Relaxed structures: amorphous Ga46Sn31In23 oxide

A learned potential made each cell by melting and quenching, and DFT then relaxed it at 0 K.

A cell of the glass, with its volume free (Ga17In9O63Sn12), relaxed in r2SCAN+rVV10:
101
Lattice="10.8475 0 0 0 10.8475 0 0 0 10.8475" pbc="T T T"
O 9.362 0.734 0.29
O 2.524 9.134 0.411
O 3.817 1.083 0.558
In 5.751 1.972 0.633
Ga 5.063 5.07 0.63
O 6.487 6.335 0.776
O 5.436 8.979 0.845
O 8.402 3.409 1.126
O 3.532 6.103 1.078
In 2.076 2.162 1.359
O 9.559 6.357 1.357
O 5.098 3.63 1.85
O 6.819 0.682 1.869
Ga 7.862 6.805 1.883
In 10.103 4.412 1.959
Sn 8.715 1.501 2.083
O 10.696 2.216 2.338
Sn 2.258 8.727 2.332
O 1.559 4.14 2.417
Ga 2.748 5.565 2.672
In 6.139 9.602 2.68
O 3.806 9.773 3.036
O 1.763 7.06 3.12
O 7.737 8.195 3.082
O 9.026 10.689 3.205
O 2.5 1.711 3.325
O 7.691 5.534 3.283
O 7.921 2.553 3.599
In 6.13 4.077 3.563
O 1.216 9.958 3.59
O 4.08 5.213 3.89
Sn 0.905 2.842 3.986
Ga 2.877 0.099 4.124
O 10.411 4.351 4.147
O 5.523 7.685 4.493
O 5.894 10.458 4.546
Sn 10.287 10.31 4.622
Sn 7.419 6.947 4.752
In 7.133 1.172 4.906
O 0.282 1.219 5.162
O 5.772 2.804 5.157
O 6.258 5.415 5.518
Sn 4.31 6.308 5.555
O 1.882 3.111 5.688
Ga 9.772 4.61 5.842
O 2.979 0.236 5.934
O 10.355 8.767 5.915
Ga 5.714 9.155 5.873
O 8.799 0.152 5.987
O 2.266 6.256 5.957
O 7.508 8.556 6.035
O 8.732 6.132 6.147
O 8.666 3.214 6.308
Ga 6.783 3.71 6.404
O 4.137 8.186 6.435
Sn 1.445 1.361 6.845
O 4.23 4.799 7.044
In 0.658 7.25 7.017
Sn 2.202 4.517 7.083
O 0.196 5.097 7.082
O 6.864 1.692 7.169
Ga 8.887 9.091 7.175
O 5.21 10.312 7.302
Sn 8.802 1.502 7.559
Sn 3.294 9.587 7.573
O 1.256 10.378 7.626
O 6.936 4.596 8.013
Ga 8.072 6.199 7.964
O 10.672 1.714 8.095
O 2.149 2.715 8.146
O 9.72 7.606 8.243
Ga 5.644 0.938 8.313
O 6.908 7.545 8.345
O 1.953 8.205 8.467
O 8.684 10.395 8.524
O 4.684 2.504 8.708
Ga 5.177 4.38 8.67
O 2.22 5.429 8.837
O 3.279 0.083 9.143
O 8.629 2.501 9.324
O 4.419 8.618 9.421
Ga 3.087 1.985 9.6
O 8.786 5.579 9.615
O 4.824 5.926 9.71
In 1.24 10.057 9.736
O 6.002 0.344 10.017
Ga 10.371 2.044 10.027
In 2.951 7.103 10.017
Sn 6.135 7.721 10.14
Ga 8.011 3.983 10.214
Ga 1.426 4.664 10.286
Sn 9.931 7.146 10.347
O 6.154 3.788 10.376
Ga 8.825 10.002 10.354
O 1.203 1.217 10.475
O 10.492 9.092 10.578
Ga 4.387 10.186 10.644
O 2.835 3.505 10.765
O 10.794 3.723 10.757
O 0.942 6.448 10.763
O 8.07 8.343 10.803

A cell of the glass, with its volume free (Ga18In8O63Sn12), relaxed in r2SCAN+rVV10:
101
Lattice="10.7991 0 0 0 10.7991 0 0 0 10.7991" pbc="T T T"
Sn 10.767 4.603 0.077
O 5.712 7.891 0.435
O 1.138 9.081 0.565
In 1.264 0.524 0.66
Ga 2.693 3.501 0.682
O 8.718 8.795 0.789
O 5.092 10.384 0.757
O 0.818 2.956 0.876
Ga 4.613 6.038 0.939
O 5.841 2.356 1.014
O 3.029 1.723 1.1
In 8.559 0.065 1.237
Sn 7.399 7.341 1.43
Sn 10.519 8.008 1.436
In 7.497 3.837 1.487
O 3.867 4.489 1.719
Ga 4.553 1.05 1.753
O 9.569 4.463 1.775
O 6.321 5.621 1.812
Ga 4.63 8.904 1.866
O 3.729 7.279 2.005
O 8.516 1.971 2.221
O 0.918 6.55 2.326
O 9.055 6.972 2.589
O 3.398 10.131 2.61
O 0.929 0.731 2.7
O 6.23 8.446 2.844
In 10.545 2.389 2.912
O 10.654 9.226 3.074
Ga 2.521 6.839 3.318
O 7.936 10.479 3.276
O 5.334 1.072 3.429
Sn 10.292 5.558 3.434
Ga 7.161 1.499 3.509
O 6.831 3.531 3.488
In 4.897 4.39 3.576
O 0.74 3.965 3.726
Sn 1.777 10.022 3.775
Ga 9.709 10.271 4.347
O 3.393 5.623 4.363
O 2.361 8.237 4.506
O 3.739 3.006 4.64
Sn 6.945 9.096 4.617
O 9.873 1.33 4.716
Ga 4.182 1.213 4.918
O 9.023 4.89 4.914
O 0.521 6.243 5.078
O 2.558 0.416 5.232
O 7.341 7.264 5.158
O 7.264 1.815 5.324
Ga 7.729 3.626 5.276
In 2.153 4.229 5.346
O 0.421 9.842 5.459
O 5.47 10.075 5.549
O 8.45 9.952 5.726
O 6.187 4.54 5.857
Ga 8.728 1.103 6.309
In 1.186 7.889 6.292
Ga 10.082 5.443 6.407
Ga 6.8 6.244 6.517
Ga 1.257 0.19 6.734
O 4.765 1.641 6.664
O 0.59 4.148 6.731
O 8.853 3.047 6.972
Ga 5.087 3.493 6.99
O 3.494 4.416 7.149
O 10.244 7.053 7.266
Sn 5.795 0.01 7.363
O 10.254 0.834 7.525
O 1.762 1.846 7.553
O 5.45 6.713 7.578
O 1.931 9.452 7.553
Ga 10.778 2.709 7.72
O 8.258 5.598 7.661
O 7.565 0.722 7.825
O 1.973 6.861 8.223
O 6.287 3.339 8.403
Ga 8.166 3.932 8.542
O 7.751 8.577 8.57
O 5.202 9.354 8.553
Ga 3.044 1.709 8.866
Sn 3.053 5.318 8.898
Sn 9.177 7.227 8.967
In 9.031 10.443 9.049
O 4.83 0.998 9.11
O 10.157 3.895 9.099
O 10.425 8.866 9.108
Sn 5.995 7.552 9.253
Sn 1.637 8.605 9.384
O 3.303 3.328 9.64
O 2.453 0.142 9.731
O 4.684 5.858 9.913
Sn 6.428 1.976 9.951
Ga 4.183 10.069 9.976
O 3.435 8.384 10.146
O 7.651 6.503 10.227
O 7.422 0.307 10.342
O 7.937 3.316 10.306
O 1.902 5.157 10.61
O 10.335 6.579 10.593
O 10.116 0.522 10.727

A cell of the glass, with its volume free (Ga17In9O61Sn11), relaxed in r2SCAN+rVV10:
98
Lattice="10.752 0 0 0 10.752 0 0 0 10.752" pbc="T T T"
O 4.034 2.239 0.006
O 1.024 1.238 0.061
O 6.908 2.636 0.202
O 2.325 9.188 0.518
In 2.921 0.543 0.669
Ga 0.853 5.495 0.767
O 4.951 5.173 0.944
O 8.208 8.219 0.85
O 9.514 10.536 1.14
O 6.744 10.459 1.297
O 1.854 4.108 1.543
O 9.653 3.166 1.573
Ga 6.613 1.552 1.67
Ga 4.825 6.835 1.721
In 10.15 8.607 1.732
In 10.595 1.297 1.942
O 0.58 6.832 2.044
Ga 2.585 8.83 2.341
O 3.802 10.25 2.421
O 1.866 1.448 2.535
O 8.927 5.479 2.532
Ga 7.187 9.098 2.552
O 5.129 2.023 2.694
O 3.345 7.231 2.805
O 6.138 7.54 2.792
O 7.889 1.905 2.895
Ga 8.431 3.717 3.058
O 0.952 9.261 3.065
Sn 2.237 3.156 3.422
Ga 10.466 6 3.387
O 8.754 8.506 3.4
O 6.778 4.539 3.515
O 3.756 4.433 3.73
O 10.014 0.526 3.931
In 7.637 6.53 3.913
Sn 4.682 0.454 3.964
Ga 5.381 3.497 4.055
O 1.019 4.885 4.105
O 6.288 9.957 4.134
In 2.804 6.127 4.589
Ga 0.111 9.817 4.59
In 8.311 1.296 4.836
O 3.64 1.959 4.767
O 9.132 3.331 4.751
O 9.586 6.336 4.955
O 6.228 1.843 5.135
O 1.223 2.626 5.156
O 3.971 9.815 5.428
Ga 10.695 3.883 5.453
O 1.464 7.555 5.511
Ga 5.556 8.711 5.466
O 6.927 7.443 5.63
O 4.181 7.241 5.85
O 1.442 10.452 5.874
O 5.444 4.302 5.988
O 10.021 9.036 6.151
In 2.472 1.566 6.456
Sn 10.454 7.015 6.598
Sn 2.646 8.793 6.619
O 9.012 0.941 6.742
Ga 5.653 2.62 6.697
O 2.769 5.057 6.679
O 10.696 4.881 6.958
Sn 4.601 5.657 7.197
O 5.966 9.248 7.25
Ga 7.299 7.825 7.43
Sn 10.626 10.521 7.457
O 4.255 1.82 7.638
O 0.889 1.498 7.808
O 8.918 7.057 7.855
Ga 1.466 5.038 8.023
O 6.776 2.6 8.147
O 5.968 6.683 8.231
O 1.02 6.841 8.162
O 1.425 9.448 8.213
Ga 8.305 1.425 8.393
O 3.5 8.071 8.395
O 4.559 4.69 9.013
O 9.466 10.653 9.06
Sn 5.246 8.867 9.164
O 9.45 2.657 9.302
O 1.68 3.776 9.311
O 7.32 8.561 9.281
O 7.02 0.451 9.394
Sn 5.383 1.647 9.427
Ga 0.568 2.296 9.437
Sn 1.728 8.037 9.706
O 4.441 10.58 9.817
Ga 5.725 5.802 10.032
In 8.924 6.944 9.985
O 7.513 5.378 10.2
O 10.596 8.143 10.407
O 10.108 5.21 10.476
O 2.238 6.228 10.504
Sn 8.177 9.976 10.518
Sn 8.619 3.803 10.721
In 3.31 4.217 10.733
O 5.114 7.542 10.706

A cell of the glass, with its volume free (Ga17In9O63Sn12), relaxed in r2SCAN+rVV10:
101
Lattice="10.8268 0 0 0 10.8268 0 0 0 10.8268" pbc="T T T"
O 0.707 10.464 0.159
Ga 2.563 10.07 0.342
O 5.636 7.108 0.764
O 7.973 2.842 0.898
In 2.06 2.511 0.975
O 10.121 4.756 0.954
O 0.712 7.19 1.043
In 10.474 8.89 1.023
O 4.145 3.023 1.337
In 7.297 8.259 1.329
Ga 8.298 1.101 1.513
O 2.696 0.671 1.602
Sn 8.272 4.751 1.632
O 3.029 6.184 1.698
O 3.136 9.012 1.747
O 8.685 9.753 1.972
In 1 5.343 2.064
O 6.306 4.59 2.204
Sn 4.344 7.542 2.248
O 6.467 1.166 2.55
O 7.962 6.592 2.656
O 5.841 8.923 2.693
O 1.31 3.332 2.779
O 9.5 1.216 2.949
Sn 5.41 2.913 2.887
O 0.548 9.314 3.169
In 2.515 10.348 3.317
O 8.995 4.428 3.557
Ga 6.043 10.469 3.641
Ga 6.604 5.655 3.823
O 4.911 6.435 3.832
In 9.43 10.123 3.949
O 0.374 5.96 3.986
In 10.081 2.774 4.137
Ga 2.188 2.658 4.342
O 3.989 2.677 4.303
O 2.866 8.218 4.35
O 1.373 0.921 4.449
O 4.349 10.692 4.377
Sn 0.911 7.792 4.47
O 6.29 3.879 4.563
Ga 9.252 6.065 4.615
O 7.493 10.54 4.796
O 9.686 8.033 4.857
O 0.859 3.346 5.438
O 7.544 6.187 5.38
Sn 4.178 7.197 5.561
O 8.883 2.194 5.9
O 2.71 5.556 5.865
O 10.151 10.506 5.911
Ga 4.301 0.712 5.995
O 5.767 8.302 5.963
Ga 7.588 0.879 6.229
O 5.848 1.687 6.249
O 9.833 5.044 6.201
Ga 0.883 5.117 6.221
Ga 0.996 0.592 6.32
Sn 5.625 3.717 6.413
O 0.733 7.223 6.453
O 2.74 1.488 6.552
O 5.188 5.706 6.717
Ga 6.924 7.208 6.855
O 1.531 9.701 6.944
Sn 10.324 8.757 6.967
Ga 8.979 3.656 7.05
O 3.403 7.522 7.413
O 4.488 10.27 7.384
O 4.009 3.544 7.611
O 7.221 3.809 7.594
O 8.559 8.056 7.629
O 7.326 0.157 7.916
Sn 3.375 5.473 7.853
O 0.707 1.513 7.986
Ga 2.332 2.593 8.036
O 1.496 4.404 8.021
Sn 2.917 9.207 8.271
O 6.778 6.794 8.713
O 10.217 9.901 8.664
O 9.434 3.189 8.824
O 10.174 5.987 8.934
Sn 5.547 0.007 9.021
In 8.247 9.62 9.262
Ga 8.559 6.625 9.414
Sn 10.592 0.86 9.652
In 7.449 3.256 9.704
O 3.798 6.174 9.661
O 3.617 10.51 9.706
O 2.907 2.376 9.785
O 5.581 4.263 9.804
O 5.89 1.733 9.856
Sn 10.823 4.372 9.872
O 2.178 8.4 9.954
Ga 5.697 6.053 10.086
O 6.411 9.52 10.203
Ga 4.542 2.916 10.363
O 8.81 0.542 10.547
O 7.74 5.37 10.585
O 8.814 8.059 10.65
O 0.314 2.479 10.663
O 1.711 4.843 10.8
Ga 2.304 6.707 10.819

A cell of the glass, with its volume free (Ga18In8O63Sn12), relaxed in r2SCAN+rVV10:
101
Lattice="10.7613 0 0 0 10.7613 0 0 0 10.7613" pbc="T T T"
Ga 7.035 1.786 0.004
O 1.131 7.974 0.09
O 0.275 3.229 0.195
Sn 4.619 4.223 0.186
O 2.934 3.241 0.433
O 1.391 0.118 0.459
In 9.979 0.117 0.642
O 3.885 6.05 0.831
O 10.043 6.056 0.774
Ga 3.918 8.169 0.762
In 7.441 8.076 0.868
O 7.125 5.97 1.041
O 9.302 9.011 1.266
Ga 10.602 7.692 1.45
O 4.134 10.053 1.493
O 7.175 1.368 1.83
Ga 2.623 0.227 1.878
In 1.354 3.223 2.015
O 5.468 3.761 1.953
Ga 5.833 10.712 1.994
O 10.076 1.394 2.272
O 3.03 7.896 2.379
O 6.475 9.019 2.431
O 1.462 5.276 2.482
O 2.952 1.868 2.575
O 8.561 4.004 2.77
Sn 3.432 5.917 2.808
Ga 8.476 2.213 2.854
Sn 6.908 5.041 2.9
O 5.422 6.428 3.086
O 0.307 7.716 3.204
O 1.575 10.333 3.297
O 5.343 0.775 3.642
Sn 4.58 2.663 3.647
O 8.032 6.963 3.664
O 3.375 4.218 3.856
Ga 6.39 7.883 3.925
In 10.705 0.648 4.137
O 0.818 2.858 4.081
Sn 2.065 8.564 4.056
O 9.234 9.765 4.259
O 6.164 3.774 4.509
In 1.076 5.04 4.544
O 8.705 1.607 4.663
O 2.67 6.681 4.651
Sn 9.643 7.805 4.666
O 3.648 9.02 5.334
O 6.556 9.283 5.3
O 3.751 1.9 5.449
Ga 1.995 2.439 5.54
O 10.349 6.084 5.47
O 5.846 6.903 5.508
Ga 8.038 10.495 5.484
O 0.664 8.68 5.553
In 4.844 0.033 5.654
O 0.914 0.976 5.97
O 8.006 4.56 5.989
Ga 3.963 7.213 6.098
O 6.775 0.872 6.227
Sn 7.737 2.602 6.231
Ga 6.124 4.975 6.293
O 1.628 4.071 6.351
O 4.313 5.305 6.416
O 8.56 7.762 6.539
Ga 6.664 8.002 6.82
O 9.278 10.203 6.976
In 9.14 5.785 7.175
Ga 1.257 8.194 7.205
O 6.107 3.264 7.299
O 2.515 6.895 7.381
O 9.226 2.261 7.563
Sn 0.025 0.503 7.675
Sn 2.939 4.838 7.69
O 6.872 6.164 7.81
O 4.921 8.046 7.768
O 4.706 0.384 7.912
O 1.571 9.849 8.02
O 10.593 7.431 8.175
Ga 4.921 2.215 8.257
O 3.202 2.887 8.323
O 7.062 9.278 8.253
Sn 8.992 8.754 8.487
O 0.611 1.907 8.894
O 9.635 4.944 9.006
Ga 5.554 6.697 9.003
O 1.702 4.808 9.203
O 4.556 5.183 9.171
Sn 5.258 9.712 9.21
O 10.28 9.997 9.439
Sn 9.597 2.913 9.501
Ga 1.837 2.996 9.761
In 0.488 6.235 9.842
O 8.351 7.36 9.828
O 3.407 9.066 9.928
Ga 1.591 9.56 9.899
O 5.479 2.545 10.046
O 8.708 1.207 10.158
O 5.598 7.944 10.448
O 7.967 3.642 10.486
Ga 8.49 5.451 10.651
O 6.245 10.686 10.71

A cell of the glass, with its volume free (Ga17In9O61Sn11), relaxed in r2SCAN+rVV10:
98
Lattice="10.7145 0 0 0 10.7145 0 0 0 10.7145" pbc="T T T"
O 3.87 1.318 0.168
Sn 2.532 2.948 0.24
O 0.67 3.674 0.223
Ga 10.663 5.344 0.253
O 8.731 2.948 0.431
O 6.212 3.069 0.433
Sn 4.209 5.837 0.446
O 10.03 0.458 0.493
O 8.898 5.802 0.519
Ga 5.751 9.552 0.599
O 6.729 0.368 0.899
Ga 7.603 4.414 0.926
O 7.045 8.347 1.031
O 1.819 9.878 0.984
O 6.02 5.474 1.351
In 10.405 2.24 1.463
O 0.914 6.333 1.466
In 0.652 8.406 1.73
Ga 6.022 1.789 1.758
O 3.055 4.431 1.767
Sn 3.118 0.414 1.869
O 1.798 1.959 1.892
O 4.468 9.547 1.952
O 3.954 6.817 2.255
O 9.464 8.018 2.271
O 4.437 1.783 2.613
O 8.222 4.319 2.731
Ga 7.748 8.497 2.747
Ga 1.901 5.609 2.906
Ga 5.708 6.181 3.095
O 0.271 4.598 3.345
In 9.379 6.06 3.252
O 6.958 1.755 3.428
O 9.877 1.795 3.39
O 7.416 6.833 3.498
O 1.712 7.531 3.57
Sn 3.54 8.487 3.556
In 3.753 3.395 3.655
O 2.883 10.47 3.737
O 5.539 4.502 3.94
O 7.032 9.519 4.043
Sn 7.252 3.553 4.288
O 5.028 7.493 4.399
Ga 10.48 3.235 4.466
O 2.703 4.973 4.513
O 0.12 9.603 4.508
Ga 10.181 0.517 4.707
Ga 6.866 0.495 4.83
O 10.048 6.904 5.106
O 3.877 2.106 5.302
O 8.929 3.722 5.327
Ga 3.497 0.16 5.5
O 0.573 1.875 5.49
Sn 0.982 8.119 5.546
O 2.905 8.895 5.579
O 8.567 0.659 5.701
Sn 6.13 8.354 5.82
O 5.39 10.392 5.773
O 6.607 2.665 6.003
O 7.009 6.453 6.228
Ga 2.857 5.164 6.38
Ga 4.867 2.911 6.643
O 7.951 8.908 6.586
Sn 8.893 7.027 6.828
O 4.516 4.7 6.939
O 1.882 6.656 6.905
O 2.682 0.647 7.086
O 1.725 3.832 7.15
O 9.359 5.172 7.335
In 8.219 3.313 7.408
O 5.063 7.698 7.413
O 10.588 8.169 7.375
Sn 1.075 1.815 7.457
Sn 8.672 10.489 7.587
O 10.633 0.143 7.886
Ga 0.213 4.544 7.948
Ga 6.255 6.177 8.07
O 10.199 2.856 8.177
O 7.781 1.441 8.319
O 4.873 2.054 8.297
O 6.715 4.36 8.577
O 7.908 7.027 8.619
Sn 1.295 7.528 8.78
O 2.401 9.232 8.787
In 3.682 0.423 8.933
Ga 4.208 8.051 9.031
O 0.521 5.76 9.267
O 1.791 1.577 9.417
O 8.37 9.788 9.434
Ga 5.459 3.336 9.473
O 5.385 6.679 9.73
O 4.973 9.63 9.659
In 0.665 10.377 9.874
O 3.832 4.166 9.977
O 2.9 7.017 10.008
In 8.223 1.062 10.327
O 0.018 8.307 10.262
In 8.562 7.849 10.355
